Relaxed surfaces of Zr3FeSb3 (Cmc21)

Miller indices refer to the conventional cell with roughly a = 4.0 Å, b = 10.7 Å, c = 14.2 Å. A slab's termination, or an adsorbate's site, needn't be the most stable one. Unless it was free, the lattice is the bulk crystal's, which may come from another functional.

A (130) slab (8 Fe, 24 Sb and 24 Zr atoms), relaxed in r2SCAN:
56
Lattice="7.9913 0 0 0 14.2543 0 0 0 24.6318" pbc="T T F"
Sb 5.541 13.575 7.156
Fe 3.184 12.96 7.904
Sb 5.121 7.839 8.029
Sb 4.844 3.474 8.104
Zr 7.791 8.829 8.142
Zr 0.036 12.508 8.066
Sb 1.5 6.433 8.231
Sb 1.693 0.776 8.347
Sb 2.133 10.566 8.33
Zr 5.17 10.762 8.28
Zr 2.019 3.623 8.923
Zr 6.788 1.457 8.979
Fe 3.819 5.674 9.002
Zr 6.823 5.599 9.107
Fe 5.594 12.898 9.738
Zr 2.874 8.593 10.356
Zr 2.778 12.615 10.564
Zr 7.921 10.749 10.728
Sb 7.887 13.663 10.7
Sb 7.741 3.409 10.855
Sb 7.959 7.877 10.869
Sb 4.712 0.71 11.132
Zr 4.701 3.619 11.14
Sb 4.704 6.553 11.236
Sb 4.922 10.639 11.154
Zr 1.82 1.51 11.501
Zr 1.827 5.558 11.49
Fe 6.944 5.608 11.773
Fe 0.689 12.735 12.856
Zr 5.812 8.638 13.127
Zr 5.806 12.685 13.139
Sb 2.928 13.68 13.393
Sb 2.71 3.512 13.474
Sb 2.92 7.838 13.497
Zr 2.931 10.746 13.488
Sb 7.665 0.75 13.759
Sb 7.882 10.536 13.774
Zr 7.703 3.622 13.901
Sb 7.737 6.536 13.929
Zr 4.855 5.488 14.065
Zr 4.759 1.466 14.273
Fe 2.038 5.771 14.891
Zr 0.81 12.726 15.522
Zr 0.845 8.584 15.649
Fe 3.813 12.801 15.627
Zr 5.614 10.749 15.706
Sb 5.5 3.439 16.299
Zr 2.462 3.635 16.348
Sb 5.939 7.903 16.282
Sb 6.132 13.56 16.398
Zr 7.833 1.702 16.487
Sb 2.788 10.601 16.525
Sb 2.512 0.712 16.599
Zr 7.596 5.381 16.563
Fe 4.449 5.833 16.726
Sb 2.092 6.448 17.473

A (010) slab (8 Fe, 24 Sb and 24 Zr atoms), relaxed in r2SCAN with the first 28 atoms held:
56
Lattice="7.9364 0 0 0 14.2543 0 0 0 25.1629" pbc="T T F"
Zr 0.011 1.539 10.522
Zr 3.979 1.539 10.522
Zr 0.009 5.553 10.742
Zr 3.977 5.553 10.742
Sb 2.008 13.681 11.123
Sb 5.976 13.681 11.123
Zr 2.002 10.772 11.405
Zr 5.97 10.772 11.405
Sb 1.994 3.437 11.46
Sb 5.962 3.437 11.46
Sb 1.993 7.885 11.536
Sb 5.961 7.885 11.536
Fe 0.034 12.723 12.323
Fe 4.003 12.723 12.323
Fe 1.97 5.596 12.84
Fe 5.938 5.596 12.84
Sb 0.011 0.758 13.627
Sb 3.979 0.758 13.627
Sb 0.01 10.565 13.702
Sb 3.978 10.565 13.702
Zr 0.002 3.645 13.758
Zr 3.97 3.645 13.758
Sb 3.964 6.554 14.04
Sb 7.933 6.554 14.04
Zr 1.995 12.68 14.421
Zr 5.963 12.68 14.421
Zr 1.994 8.667 14.641
Zr 5.962 8.667 14.641
Sb 1.99 0.605 8.243
Sb 5.958 0.605 8.243
Fe 3.967 5.212 8.156
Fe 7.935 5.212 8.156
Sb 1.983 6.702 8.267
Sb 5.951 6.702 8.267
Sb 1.995 10.618 8.371
Sb 5.963 10.618 8.371
Zr 1.982 3.49 8.55
Zr 5.951 3.49 8.55
Zr 0.016 12.615 9.184
Zr 3.984 12.615 9.184
Zr 0.002 8.689 9.363
Zr 3.971 8.689 9.363
Zr 2.002 1.562 15.8
Zr 5.97 1.562 15.8
Zr 1.989 5.487 15.979
Zr 5.957 5.487 15.979
Zr 0.022 10.617 16.612
Zr 3.99 10.617 16.612
Sb 0.009 3.49 16.792
Sb 3.978 3.49 16.792
Sb 0.014 7.732 16.92
Sb 3.982 7.732 16.92
Sb 0.022 13.83 16.896
Sb 3.99 13.83 16.896
Fe 2.006 12.339 17.006
Fe 5.974 12.339 17.006

A (001) slab (4 Fe, 12 Sb and 12 Zr atoms), relaxed in r2SCAN with the first 10 atoms held:
28
Lattice="5.6987 0 0 2.7726 7.4363 0 0 0 27.923" pbc="T T F"
Fe 2.962 1.042 12.338
Zr 5.613 2.147 12.295
Fe 4.349 4.761 12.338
Zr 7 5.865 12.295
Sb 2.528 3.311 13.296
Sb 3.914 7.029 13.296
Sb 4.176 0.565 14.627
Sb 5.563 4.283 14.627
Zr 1.266 1.65 15.408
Zr 2.652 5.368 15.408
Sb 2.802 3.183 7.502
Sb 4.188 6.902 7.502
Zr 5.88 2.045 8.323
Zr 7.266 5.763 8.323
Sb 4.217 0.553 10.145
Sb 5.603 4.271 10.145
Zr 2.747 3.23 10.419
Zr 4.133 6.949 10.419
Sb 2.785 3.201 17.375
Sb 4.171 6.92 17.375
Zr 4.265 0.529 17.515
Zr 5.651 4.247 17.515
Zr 1.167 1.692 19.314
Fe 4.415 2.6 19.317
Zr 2.553 5.41 19.314
Fe 5.801 6.318 19.317
Sb 4.467 0.46 20.697
Sb 5.853 4.178 20.697

A (021) slab (12 Fe, 36 Sb and 36 Zr atoms, net moment 0.2 μB), relaxed in r2SCAN with the first 38 atoms held:
84
Lattice="7.9364 0 0 -1.9908 15.2216 0 0 0 30.6166" pbc="T T F"
Zr 0.004 10.293 12.5
Zr 3.972 10.293 12.5
Sb 1.989 12.755 12.575
Sb 5.957 12.755 12.575
Sb 1.993 4.941 13.116
Sb 5.961 4.941 13.116
Fe 1.97 2.34 13.534
Fe 5.938 2.34 13.534
Zr 0.002 0.191 13.71
Zr 3.97 0.191 13.71
Zr 2.002 7.691 14.006
Zr 5.97 7.691 14.006
Sb 2.008 10.514 14.763
Sb 5.976 10.514 14.763
Zr 0.011 12.703 14.941
Zr 3.979 12.703 14.941
Sb -0.004 2.816 14.994
Sb 3.964 2.816 14.994
Fe 0.034 9.196 15.551
Fe 4.003 9.196 15.551
Sb 0.01 6.69 16.085
Sb 3.978 6.69 16.085
Zr 1.994 4.584 16.299
Zr 5.962 4.584 16.299
Sb 1.994 14.151 16.486
Sb 5.962 14.151 16.486
Zr 2 1.163 16.555
Zr 5.968 1.163 16.555
Zr 1.995 8.42 17.501
Zr 5.963 8.42 17.501
Sb 0.011 10.882 17.575
Sb 3.979 10.882 17.575
Sb 0.016 3.068 18.116
Sb 3.984 3.068 18.116
Fe -0.007 0.467 18.535
Fe 3.961 0.467 18.535
Zr 0.002 13.539 18.71
Zr 3.97 13.539 18.71
Sb 0.008 14.472 7.471
Sb 3.971 14.471 7.471
Zr 1.993 12.109 7.787
Zr 5.965 12.121 7.784
Zr 1.989 1.87 8.806
Zr 5.946 1.87 8.806
Fe -0.001 3.6 9.047
Fe 3.966 3.609 9.046
Zr -0.011 9.822 9.118
Zr 3.983 9.82 9.12
Sb 1.981 4.999 9.592
Sb 5.953 4.997 9.596
Sb 0.016 12.565 9.885
Sb 3.991 12.565 9.883
Zr 1.988 14.659 9.941
Zr 5.956 14.665 9.939
Fe 2.015 11.095 10.364
Fe 5.982 11.093 10.387
Sb 1.987 8.547 11.026
Sb 5.957 8.543 11.036
Zr 0.004 6.379 11.357
Zr 3.97 6.38 11.357
Sb 1.992 0.787 11.557
Sb 5.959 0.787 11.557
Zr 0.001 3.051 11.572
Zr 3.97 3.052 11.57
Zr 0.019 5.824 18.993
Zr 3.986 5.824 18.993
Zr 1.999 10.927 19.885
Zr 5.967 10.927 19.885
Sb 1.985 1.006 19.959
Sb 5.954 1.006 19.959
Fe 2.004 7.227 20.144
Fe 5.972 7.227 20.143
Sb 0.02 8.725 20.077
Sb 3.989 8.725 20.077
Sb 1.994 4.89 21.093
Sb 5.962 4.89 21.093
Zr 0.008 2.747 21.215
Zr 3.977 2.747 21.215
Zr 1.986 14.474 21.33
Zr 5.954 14.474 21.33
Sb 0.008 12.338 21.51
Sb 3.977 12.338 21.51
Sb 1.995 1.036 22.888
Sb 5.963 1.037 22.888
